Relaxed structures from a DFT study of these cases:
- bulk polar (Pca21) Hf0.5Zr0.5O2; ordered alloy, stress-free
- bulk rutile RuO2; stress-free
- a shorted capacitor of polar (Pca21) Hf0.5Zr0.5O2 (001) between O-ended RuO2(100) electrodes; 4 cation planes thick, ordered alloy, rutile RuO2 strained to fit the film, abrupt single-domain model

They can include metastable forms, forms that only their symmetry keeps from distorting, and reference structures, such as a clean host or a free molecule. Many lattices were held, and may come from another functional. Learned potentials proposed many of the starting structures, and made any amorphous part.

A periodic stack of film and electrode (12 Hf, 108 O, 30 Ru and 12 Zr atoms), relaxed in r2SCAN+rVV10 with its third lattice vector free:
162
Lattice="5.2453 0 0 0.0046 15.1053 0 -2.2307 1.0578 22.0799" pbc="T T T"
O 1.197 1.29 0.849
O 3.871 1.25 0.84
O 1.015 6.358 0.835
O 4.104 8.738 0.855
O 1.482 11.312 0.883
O 4.096 11.284 0.867
O 1.529 13.866 1.048
O 4.007 3.761 1.1
O 1.369 3.815 1.21
O 4.206 13.808 1.248
O 3.685 6.272 1.296
O 1.406 8.78 1.327
Hf 0.037 2.392 2.197
Zr 2.82 10.164 2.156
Hf 0.258 12.426 2.239
Zr 2.736 0.16 2.251
Zr 2.495 5.022 2.396
Hf -0.138 7.514 2.379
O 1.633 1.449 3.34
O 1.361 6.366 3.319
O 4.313 1.074 3.393
O 3.518 8.713 3.402
O 4.337 11.192 3.369
O 1.752 11.427 3.385
O 0.514 3.725 3.729
O 3.956 6.301 3.801
O 0.839 8.717 3.818
O 0.575 13.694 3.802
O 3.182 13.964 3.812
O 3.175 3.823 3.878
Zr 2.296 7.489 4.787
Hf -0.362 9.928 4.838
Zr 2.027 2.554 5.023
Zr 2.135 12.709 5.02
Hf 4.67 14.915 5.05
Hf 4.619 4.815 5.071
O 3.06 0.981 5.78
O 0.774 6.277 5.871
O 3.65 8.733 5.902
O 0.761 11.249 5.905
O 3.403 11.226 6.096
O 0.559 1.247 6.193
O 0.802 3.782 6.226
O 3.36 6.258 6.321
O 1.018 8.728 6.327
O 0.902 13.776 6.348
O 3.492 3.643 6.448
O 3.546 13.713 6.39
Hf -0.436 7.577 7.262
Hf -0.392 12.276 7.341
Zr 1.922 5.173 7.354
Zr 2.276 9.972 7.36
Zr 2.152 15.188 7.455
Hf -0.208 2.591 7.669
O 3.525 1.247 8.333
O 0.122 5.953 8.316
O 3.293 8.51 8.374
O 1.247 11.345 8.398
O 1.483 3.53 8.57
O 3.859 11.028 8.745
O -0.419 13.685 8.733
O 0.749 1.028 8.921
O 0.563 8.515 8.928
O 2.259 13.732 9.041
O 2.503 6.005 9.16
O 4.139 3.552 9.259
Ru 4.232 9.323 9.931
Ru 2.425 11.91 9.94
Ru 0.83 6.789 9.997
Ru 0.692 14.385 10.007
Ru -0.953 1.762 10.128
Ru 2.531 4.245 10.099
O 2.607 10.099 10.74
O -0.799 7.566 10.782
O 2.699 2.488 10.923
O 0.934 5.044 10.886
O 0.876 12.638 10.868
O -0.889 15.114 10.913
O 1.795 7.57 11.426
O -0.007 10.084 11.365
O 3.482 12.583 11.38
O 1.734 15.116 11.443
O 0.06 2.536 11.541
O 3.549 5.044 11.5
Ru 3.421 6.851 12.284
Ru 1.612 9.348 12.25
Ru -0.18 11.827 12.281
Ru 3.325 14.335 12.324
Ru 1.654 1.767 12.365
Ru -0.076 4.322 12.35
O 3.241 8.627 13.121
O 1.445 11.1 13.128
O 3.242 1.001 13.218
O 1.54 3.577 13.203
O -0.217 6.11 13.18
O -0.32 13.582 13.173
O 0.61 1.007 13.783
O -1.083 3.57 13.805
O 2.414 6.133 13.793
O 0.617 8.615 13.778
O -1.188 11.085 13.768
O 2.298 13.576 13.768
Ru -0.963 1.781 14.639
Ru 2.569 4.353 14.646
Ru -1.023 9.322 14.64
Ru 2.427 11.804 14.625
Ru 0.701 14.332 14.621
Ru 0.789 6.847 14.654
O 2.712 2.582 15.47
O 0.954 5.082 15.524
O -0.842 7.556 15.517
O 2.585 10.034 15.496
O 0.821 12.563 15.491
O -0.883 15.09 15.486
O 1.75 15.147 16.008
O 0.097 2.555 16.058
O 3.585 5.038 16.149
O -0.041 10.053 16.135
O 3.42 12.561 16.084
O 1.786 7.532 16.167
Ru 1.727 1.833 16.88
Ru 3.283 14.354 16.913
Ru -0.032 4.294 16.995
Ru 3.418 6.794 17.028
Ru 1.579 9.308 17.013
Ru -0.214 11.836 16.961
O 3.27 0.996 17.772
O 1.399 11.104 17.837
O -0.416 13.616 17.787
O 1.587 3.56 17.875
O -0.204 6.04 17.915
O 3.207 8.575 17.868
O 0.705 1.056 18.242
O -1.057 3.417 18.398
O -1.273 11.128 18.428
O 2.16 13.692 18.371
O 2.445 6.007 18.526
O 0.563 8.569 18.49
Ru -0.856 1.599 19.235
Ru 2.373 11.962 19.25
Ru 0.539 14.5 19.216
Ru 2.679 4.189 19.329
Ru 0.83 6.805 19.335
Ru -1.073 9.362 19.285
O 0.706 12.769 20.137
O 2.906 2.354 20.226
O 2.516 10.171 20.17
O -0.735 7.617 20.326
O -1.033 15.079 20.372
O 0.295 2.374 20.529
O 1.258 5.107 20.516
O -1.961 12.621 20.715
O -1.393 4.787 20.828
O 1.821 7.567 20.876
O -0.271 10.175 20.934
O 1.545 15.138 20.851
Zr 0.284 3.771 21.85
Hf 2.825 6.115 21.927
Hf -1.952 10.945 21.928
Hf 3.013 16.072 21.894
Zr 0.323 8.522 21.99
Zr 0.648 13.737 22.014
